Relaxed structures from a DFT study of the rock-salt TiC(001) / fcc Rh(111) junction

They can include metastable forms and reference structures, such as a clean host or a free molecule. Learned potentials proposed many of the starting structures, and made any amorphous part.

The stack (50 C, 73 Rh and 50 Ti atoms), relaxed in r2SCAN under constraints:
173
Lattice="9.6832 0 0 -0.1863 9.6797 0 0 0 33" pbc="T T F"
C 0 0 6.5
Ti 4.842 0 6.5
Ti 1.918 0.968 6.5
C 6.76 0.968 6.5
C 3.836 1.936 6.5
Ti 8.678 1.936 6.5
C 0.912 2.904 6.5
Ti 5.754 2.904 6.5
Ti 2.83 3.872 6.5
C 7.672 3.872 6.5
Ti -0.093 4.84 6.5
C 4.748 4.84 6.5
C 1.825 5.808 6.5
Ti 6.666 5.808 6.5
Ti 3.743 6.776 6.5
C 8.584 6.776 6.5
Ti 0.819 7.744 6.5
C 5.661 7.744 6.5
C 2.737 8.712 6.5
Ti 7.579 8.712 6.5
Ti 0 0 8.663
C 4.842 0 8.663
C 1.918 0.968 8.663
Ti 6.76 0.968 8.663
Ti 3.836 1.936 8.663
C 8.678 1.936 8.663
Ti 0.912 2.904 8.663
C 5.754 2.904 8.663
C 2.83 3.872 8.663
Ti 7.672 3.872 8.663
C -0.093 4.84 8.663
Ti 4.748 4.84 8.663
Ti 1.825 5.808 8.663
C 6.666 5.808 8.663
C 3.743 6.776 8.663
Ti 8.584 6.776 8.663
C 0.819 7.744 8.663
Ti 5.661 7.744 8.663
Ti 2.737 8.712 8.663
C 7.579 8.712 8.663
Ti 4.841 0.009 10.816
C 9.681 0.005 10.812
Ti 1.918 0.975 10.819
C 6.756 0.973 10.818
C 3.838 1.941 10.828
Ti 8.674 1.937 10.819
C 0.915 2.904 10.832
Ti 5.749 2.903 10.831
Ti 2.834 3.87 10.832
C 7.669 3.87 10.833
Ti -0.089 4.838 10.817
C 4.747 4.834 10.826
C 1.828 5.801 10.816
Ti 6.666 5.801 10.817
Ti 3.744 6.767 10.813
C 8.588 6.771 10.812
Ti 0.819 7.74 10.813
C 5.661 7.742 10.817
C 2.738 8.714 10.817
Ti 7.579 8.716 10.814
C 0.827 7.744 12.946
Ti 5.66 7.745 12.936
Ti 2.74 8.713 12.933
Ti 0.003 0.002 12.954
C 4.837 0.001 12.967
C 1.921 0.973 12.976
Ti 6.751 0.981 12.98
Ti 3.833 1.948 12.997
C 8.679 1.949 12.986
Ti 0.916 2.909 12.975
C 2.829 3.863 13.048
Ti 7.668 3.864 12.969
Ti 4.753 4.822 12.993
C 9.586 4.825 12.988
Ti 1.834 5.793 12.974
C 6.665 5.8 12.972
C 3.747 6.774 12.955
Ti 8.582 6.775 12.953
C 7.573 8.711 12.951
C 5.756 2.91 13.051
Ti 4.838 0.015 15.034
Ti 6.645 5.831 15.043
Ti 3.747 6.757 15.01
Ti 0.827 7.738 15.008
Ti 7.571 8.719 15.018
Ti 1.936 0.947 15.053
C 6.723 0.958 15.147
Ti 8.708 1.892 15.065
Ti 9.56 4.88 15.065
C 1.858 5.813 15.135
C 8.618 6.786 15.128
C 9.465 9.669 15.13
C 3.835 1.937 15.213
Ti 5.76 2.9 15.207
Ti 2.825 3.878 15.207
C 4.747 4.836 15.202
C 5.662 7.75 15.247
C 0.922 2.901 15.324
C 2.74 8.703 15.261
C 7.661 3.86 15.354
Rh 6.36 0.584 17.149
Rh 2.235 6.208 17.131
Rh 9.293 6.908 17.133
Rh 4.178 8.156 17.149
Rh 8.81 9.588 17.138
Rh 3.709 1.309 17.174
Rh 1.068 1.89 17.247
Rh 4.84 5.465 17.164
Rh 6.702 7.523 17.179
Rh 1.681 8.896 17.18
Rh 8.066 2.553 17.345
Rh 7.499 4.968 17.254
Rh 0.474 4.318 17.38
Rh 4.798 0.106 19.36
Rh 2.211 0.75 19.392
Rh 9.266 1.375 19.41
Rh 6.657 2.007 19.43
Rh 4.114 2.676 19.372
Rh 5.983 4.572 19.408
Rh 3.396 5.209 19.38
Rh 0.793 5.884 19.406
Rh 7.855 6.533 19.395
Rh 5.268 7.17 19.371
Rh 2.712 7.818 19.365
Rh 0.12 8.473 19.367
Rh 7.202 9.118 19.362
Rh 1.554 3.291 19.48
Rh 8.611 3.955 19.5
Rh 0.707 0.273 21.598
Rh 7.79 0.919 21.599
Rh 5.197 1.573 21.598
Rh 2.617 2.213 21.615
Rh 0.01 2.857 21.631
Rh 7.089 3.509 21.622
Rh 4.503 4.153 21.601
Rh 1.912 4.801 21.615
Rh 8.994 5.456 21.619
Rh 6.396 6.093 21.595
Rh 3.806 6.736 21.58
Rh 1.215 7.384 21.584
Rh 8.305 8.028 21.593
Rh 5.711 8.671 21.594
Rh 3.116 9.313 21.596
Rh 6.305 0.488 23.77
Rh 3.711 1.133 23.77
Rh 1.116 1.778 23.77
Rh 8.205 2.424 23.77
Rh 5.61 3.069 23.77
Rh 3.015 3.714 23.77
Rh 0.421 4.36 23.77
Rh 7.509 5.005 23.77
Rh 4.915 5.65 23.77
Rh 2.32 6.296 23.77
Rh 9.409 6.941 23.77
Rh 6.814 7.586 23.77
Rh 4.219 8.231 23.77
Rh 1.625 8.877 23.77
Rh 8.713 9.522 23.77
Rh 4.814 0.051 25.965
Rh 2.219 0.696 25.965
Rh 9.308 1.341 25.965
Rh 6.713 1.987 25.965
Rh 4.119 2.632 25.965
Rh 1.524 3.277 25.965
Rh 8.613 3.923 25.965
Rh 6.018 4.568 25.965
Rh 3.424 5.213 25.965
Rh 0.829 5.859 25.965
Rh 7.918 6.504 25.965
Rh 5.323 7.149 25.965
Rh 2.728 7.795 25.965
Rh 0.134 8.44 25.965
Rh 7.222 9.085 25.965

The stack (50 C, 71 Rh and 50 Ti atoms), relaxed in r2SCAN under constraints:
171
Lattice="9.6832 0 0 -0.1863 9.6797 0 0 0 33" pbc="T T F"
C 0 0 6.5
Ti 4.842 0 6.5
Ti 1.918 0.968 6.5
C 6.76 0.968 6.5
C 3.836 1.936 6.5
Ti 8.678 1.936 6.5
C 0.912 2.904 6.5
Ti 5.754 2.904 6.5
Ti 2.83 3.872 6.5
C 7.672 3.872 6.5
Ti -0.093 4.84 6.5
C 4.748 4.84 6.5
C 1.825 5.808 6.5
Ti 6.666 5.808 6.5
Ti 3.743 6.776 6.5
C 8.584 6.776 6.5
Ti 0.819 7.744 6.5
C 5.661 7.744 6.5
C 2.737 8.712 6.5
Ti 7.579 8.712 6.5
Ti 0 0 8.663
C 4.842 0 8.663
C 1.918 0.968 8.663
Ti 6.76 0.968 8.663
Ti 3.836 1.936 8.663
C 8.678 1.936 8.663
Ti 0.912 2.904 8.663
C 5.754 2.904 8.663
C 2.83 3.872 8.663
Ti 7.672 3.872 8.663
C -0.093 4.84 8.663
Ti 4.748 4.84 8.663
Ti 1.825 5.808 8.663
C 6.666 5.808 8.663
C 3.743 6.776 8.663
Ti 8.584 6.776 8.663
C 0.819 7.744 8.663
Ti 5.661 7.744 8.663
Ti 2.737 8.712 8.663
C 7.579 8.712 8.663
C 0 -0.001 10.834
Ti 4.842 0 10.831
Ti 1.92 0.967 10.816
C 6.76 0.968 10.817
C 3.835 1.935 10.812
Ti 8.674 1.938 10.829
C 0.911 2.904 10.81
Ti 5.757 2.901 10.824
Ti 2.829 3.871 10.822
C 7.674 3.867 10.814
Ti -0.094 4.84 10.822
C 4.749 4.84 10.808
C 1.823 5.813 10.813
Ti 6.668 5.808 10.824
Ti 3.741 6.779 10.823
C 8.587 6.775 10.813
Ti 0.822 7.742 10.829
C 5.663 7.745 10.813
C 2.738 8.712 10.818
Ti 7.577 8.711 10.818
C 4.841 0 12.993
C 1.907 0.964 12.971
Ti 6.76 0.971 12.988
Ti 3.844 1.941 12.961
C 8.678 1.922 13.015
Ti 0.9 2.903 12.963
C 5.754 2.906 12.982
C 2.829 3.878 12.97
Ti 7.671 3.863 12.97
Ti 4.75 4.841 12.952
C 9.589 4.839 12.98
Ti 1.824 5.817 12.964
C 6.668 5.801 12.977
C 3.742 6.776 12.971
Ti 8.596 6.775 12.97
Ti 5.656 7.739 12.963
C 0.819 7.758 13.018
Ti 2.737 8.711 12.988
C 7.591 8.715 12.974
Ti -0.186 9.678 12.954
Ti 1.946 1.023 15.035
Ti 7.55 8.665 15.038
Ti 4.842 0.001 15.106
C 6.73 0.981 15.143
C 3.823 1.963 15.098
C 0.905 2.919 15.092
Ti 5.732 2.931 15.086
Ti 2.822 3.894 15.06
C 7.671 3.873 15.111
Ti -0.091 4.837 15.069
C 4.749 4.843 15.106
C 1.821 5.806 15.099
Ti 6.673 5.782 15.075
Ti 3.763 6.752 15.067
C 8.597 6.752 15.104
C 5.678 7.724 15.103
Ti 8.666 1.933 15.165
Ti 0.834 7.745 15.167
C 2.771 8.703 15.165
C -0.184 9.678 15.425
Rh 6.35 1.28 17.102
Rh 3.597 2.103 17.078
Rh 0.942 3.005 17.073
Rh 7.764 3.796 17.083
Rh 4.628 4.991 17.081
Rh 1.805 5.841 17.071
Rh 8.607 6.637 17.085
Rh 5.947 7.568 17.082
Rh 3.218 8.325 17.115
Rh 1.291 0.225 17.246
Rh 8.317 9.379 17.253
Rh 1.991 1.911 19.249
Rh 9.06 2.574 19.206
Rh 6.457 3.172 19.227
Rh 3.199 6.42 19.202
Rh 0.573 7.053 19.213
Rh 4.608 1.247 19.275
Rh 3.869 3.798 19.257
Rh 1.273 4.468 19.265
Rh 8.358 5.118 19.263
Rh 5.79 5.782 19.265
Rh 7.623 7.719 19.27
Rh 4.997 8.393 19.306
Rh 7.181 0.607 19.377
Rh 2.41 9.019 19.39
Rh -0.125 9.659 19.479
Rh 5.669 0.167 21.507
Rh 3.078 0.822 21.499
Rh 0.478 1.479 21.509
Rh 7.565 2.12 21.483
Rh 4.967 2.755 21.477
Rh 2.375 3.411 21.481
Rh 9.461 4.05 21.472
Rh 6.862 4.696 21.467
Rh 4.271 5.335 21.467
Rh 1.681 5.984 21.47
Rh 8.766 6.626 21.482
Rh 6.157 7.27 21.489
Rh 3.573 7.904 21.501
Rh 0.974 8.539 21.529
Rh 8.064 9.19 21.541
Rh 1.578 0.379 23.658
Rh 8.666 1.025 23.658
Rh 6.072 1.67 23.658
Rh 3.477 2.315 23.658
Rh 0.882 2.96 23.658
Rh 7.971 3.606 23.658
Rh 5.376 4.251 23.658
Rh 2.782 4.896 23.658
Rh 0.187 5.542 23.658
Rh 7.276 6.187 23.658
Rh 4.681 6.832 23.658
Rh 2.086 7.478 23.658
Rh 9.175 8.123 23.658
Rh 6.58 8.768 23.658
Rh 3.986 9.414 23.658
Rh 7.175 0.588 25.853
Rh 4.58 1.233 25.853
Rh 1.986 1.878 25.853
Rh 9.074 2.523 25.853
Rh 6.48 3.169 25.853
Rh 3.885 3.814 25.853
Rh 1.291 4.459 25.853
Rh 8.379 5.105 25.853
Rh 5.785 5.75 25.853
Rh 3.19 6.395 25.853
Rh 0.595 7.041 25.853
Rh 7.684 7.686 25.853
Rh 5.089 8.331 25.853
Rh 2.495 8.977 25.853
Rh -0.1 9.622 25.853

One of the parted halves (50 C and 50 Ti atoms), relaxed in r2SCAN with the first 40 atoms held:
100
Lattice="9.6832 0 0 -0.1863 9.6797 0 0 0 33" pbc="T T F"
C 0 0 6.5
Ti 4.842 0 6.5
Ti 1.918 0.968 6.5
C 6.76 0.968 6.5
C 3.836 1.936 6.5
Ti 8.678 1.936 6.5
C 0.912 2.904 6.5
Ti 5.754 2.904 6.5
Ti 2.83 3.872 6.5
C 7.672 3.872 6.5
Ti -0.093 4.84 6.5
C 4.748 4.84 6.5
C 1.825 5.808 6.5
Ti 6.666 5.808 6.5
Ti 3.743 6.776 6.5
C 8.584 6.776 6.5
Ti 0.819 7.744 6.5
C 5.661 7.744 6.5
C 2.737 8.712 6.5
Ti 7.579 8.712 6.5
Ti 0 0 8.663
C 4.842 0 8.663
C 1.918 0.968 8.663
Ti 6.76 0.968 8.663
Ti 3.836 1.936 8.663
C 8.678 1.936 8.663
Ti 0.912 2.904 8.663
C 5.754 2.904 8.663
C 2.83 3.872 8.663
Ti 7.672 3.872 8.663
C -0.093 4.84 8.663
Ti 4.748 4.84 8.663
Ti 1.825 5.808 8.663
C 6.666 5.808 8.663
C 3.743 6.776 8.663
Ti 8.584 6.776 8.663
C 0.819 7.744 8.663
Ti 5.661 7.744 8.663
Ti 2.737 8.712 8.663
C 7.579 8.712 8.663
C 0 0 10.824
Ti 4.842 0 10.819
Ti 1.918 0.968 10.819
C 6.76 0.968 10.824
C 3.836 1.936 10.824
Ti 8.678 1.936 10.819
C 0.912 2.904 10.824
Ti 5.754 2.904 10.819
Ti 2.83 3.872 10.819
C 7.672 3.872 10.824
Ti -0.093 4.84 10.819
C 4.748 4.84 10.824
C 1.825 5.808 10.824
Ti 6.667 5.808 10.819
Ti 3.743 6.776 10.819
C 8.584 6.776 10.824
Ti 0.819 7.744 10.819
C 5.661 7.744 10.824
C 2.737 8.712 10.824
Ti 7.579 8.712 10.819
Ti 0 0 12.967
C 4.842 0 12.995
C 1.918 0.968 12.995
Ti 6.76 0.968 12.967
Ti 3.836 1.936 12.967
C 8.678 1.936 12.995
Ti 0.912 2.904 12.967
C 5.754 2.904 12.995
C 2.83 3.872 12.995
Ti 7.672 3.872 12.967
C -0.093 4.84 12.995
Ti 4.748 4.84 12.967
Ti 1.825 5.808 12.967
C 6.666 5.808 12.995
C 3.743 6.776 12.995
Ti 8.585 6.776 12.967
C 0.819 7.744 12.995
Ti 5.661 7.744 12.967
Ti 2.737 8.712 12.967
C 7.579 8.712 12.995
Ti 4.842 0 15.07
Ti 1.918 0.968 15.07
Ti 8.678 1.936 15.07
Ti 5.754 2.904 15.07
Ti 2.831 3.872 15.07
Ti -0.093 4.84 15.07
Ti 6.667 5.808 15.07
Ti 3.743 6.776 15.07
Ti 0.819 7.744 15.07
Ti 7.579 8.712 15.07
C 0 0 15.171
C 6.759 0.968 15.171
C 3.836 1.936 15.171
C 0.912 2.904 15.171
C 7.672 3.872 15.171
C 4.748 4.84 15.171
C 1.824 5.808 15.171
C 8.584 6.776 15.171
C 5.661 7.744 15.171
C 2.737 8.712 15.171

One of the parted halves (75 Rh atoms), relaxed in r2SCAN with the first 30 atoms held:
75
Lattice="9.6832 0 0 -0.1863 9.6797 0 0 0 33" pbc="T T F"
Rh 2.784 0.04 23.918
Rh 0.19 0.685 23.918
Rh 7.278 1.33 23.918
Rh 4.684 1.976 23.918
Rh 2.089 2.621 23.918
Rh 9.178 3.266 23.918
Rh 6.583 3.912 23.918
Rh 3.988 4.557 23.918
Rh 1.394 5.202 23.918
Rh 8.482 5.847 23.918
Rh 5.888 6.493 23.918
Rh 3.293 7.138 23.918
Rh 0.699 7.783 23.918
Rh 7.787 8.429 23.918
Rh 5.193 9.074 23.918
Rh 4.275 0.477 26.113
Rh 1.681 1.122 26.113
Rh 8.769 1.767 26.113
Rh 6.175 2.413 26.113
Rh 3.58 3.058 26.113
Rh 0.985 3.703 26.113
Rh 8.074 4.349 26.113
Rh 5.479 4.994 26.113
Rh 2.885 5.639 26.113
Rh 0.29 6.284 26.113
Rh 7.379 6.93 26.113
Rh 4.784 7.575 26.113
Rh 2.19 8.22 26.113
Rh 9.278 8.866 26.113
Rh 6.684 9.511 26.113
Rh 2.808 0.015 17.39
Rh 0.215 0.661 17.39
Rh 7.302 1.305 17.391
Rh 4.708 1.951 17.39
Rh 2.114 2.596 17.39
Rh 9.202 3.242 17.39
Rh 6.608 3.888 17.39
Rh 4.014 4.532 17.391
Rh 1.417 5.177 17.39
Rh 8.506 5.822 17.391
Rh 5.912 6.468 17.391
Rh 3.317 7.113 17.391
Rh 0.724 7.76 17.39
Rh 7.812 8.404 17.39
Rh 5.218 9.05 17.39
Rh 4.3 0.455 19.542
Rh 1.705 1.1 19.542
Rh 8.793 1.745 19.542
Rh 6.199 2.39 19.54
Rh 3.604 3.036 19.542
Rh 1.009 3.681 19.541
Rh 8.098 4.327 19.542
Rh 5.504 4.971 19.542
Rh 2.909 5.617 19.541
Rh 0.316 6.263 19.542
Rh 7.403 6.907 19.542
Rh 4.809 7.553 19.54
Rh 2.214 8.198 19.541
Rh 9.302 8.844 19.542
Rh 6.708 9.489 19.543
Rh 8.383 0.247 21.733
Rh 5.789 0.892 21.733
Rh 3.194 1.537 21.733
Rh 0.6 2.183 21.732
Rh 7.689 2.829 21.733
Rh 5.093 3.473 21.732
Rh 2.499 4.119 21.732
Rh 9.587 4.764 21.733
Rh 6.993 5.409 21.732
Rh 4.398 6.055 21.733
Rh 1.804 6.7 21.733
Rh 8.893 7.345 21.732
Rh 6.298 7.991 21.732
Rh 3.703 8.636 21.732
Rh 1.108 9.281 21.732

One of the parted halves (75 Rh atoms, net moment 12.6 μB), relaxed in r2SCAN with the first 30 atoms held:
75
Lattice="9.6832 0 0 -0.1863 9.6797 0 0 0 33" pbc="T T F"
Rh 2.784 0.04 23.918
Rh 0.19 0.685 23.918
Rh 7.278 1.33 23.918
Rh 4.684 1.976 23.918
Rh 2.089 2.621 23.918
Rh 9.178 3.266 23.918
Rh 6.583 3.912 23.918
Rh 3.988 4.557 23.918
Rh 1.394 5.202 23.918
Rh 8.482 5.847 23.918
Rh 5.888 6.493 23.918
Rh 3.293 7.138 23.918
Rh 0.699 7.783 23.918
Rh 7.787 8.429 23.918
Rh 5.193 9.074 23.918
Rh 4.275 0.477 26.113
Rh 1.681 1.122 26.113
Rh 8.769 1.767 26.113
Rh 6.175 2.413 26.113
Rh 3.58 3.058 26.113
Rh 0.985 3.703 26.113
Rh 8.074 4.349 26.113
Rh 5.479 4.994 26.113
Rh 2.885 5.639 26.113
Rh 0.29 6.284 26.113
Rh 7.379 6.93 26.113
Rh 4.784 7.575 26.113
Rh 2.19 8.22 26.113
Rh 9.278 8.866 26.113
Rh 6.684 9.511 26.113
Rh 2.809 0.015 17.389
Rh 0.215 0.661 17.389
Rh 7.303 1.306 17.389
Rh 4.708 1.951 17.388
Rh 2.114 2.596 17.389
Rh 9.203 3.242 17.389
Rh 6.608 3.887 17.389
Rh 4.013 4.532 17.389
Rh 1.419 5.178 17.389
Rh 8.507 5.823 17.389
Rh 5.913 6.468 17.389
Rh 3.318 7.113 17.389
Rh 0.724 7.759 17.389
Rh 7.813 8.405 17.389
Rh 5.218 9.05 17.389
Rh 4.3 0.454 19.543
Rh 1.705 1.1 19.543
Rh 8.794 1.745 19.543
Rh 6.199 2.39 19.542
Rh 3.605 3.035 19.543
Rh 1.01 3.681 19.542
Rh 8.098 4.326 19.543
Rh 5.504 4.971 19.543
Rh 2.91 5.616 19.543
Rh 0.315 6.262 19.543
Rh 7.404 6.907 19.543
Rh 4.809 7.553 19.543
Rh 2.214 8.198 19.543
Rh 9.303 8.843 19.543
Rh 6.709 9.489 19.543
Rh 8.384 0.247 21.732
Rh 5.789 0.892 21.732
Rh 3.194 1.537 21.732
Rh 0.6 2.183 21.732
Rh 7.688 2.828 21.732
Rh 5.093 3.473 21.732
Rh 2.499 4.119 21.732
Rh 9.588 4.764 21.732
Rh 6.993 5.409 21.732
Rh 4.399 6.054 21.732
Rh 1.804 6.7 21.732
Rh 8.893 7.345 21.732
Rh 6.298 7.99 21.732
Rh 3.703 8.636 21.732
Rh 1.109 9.281 21.732
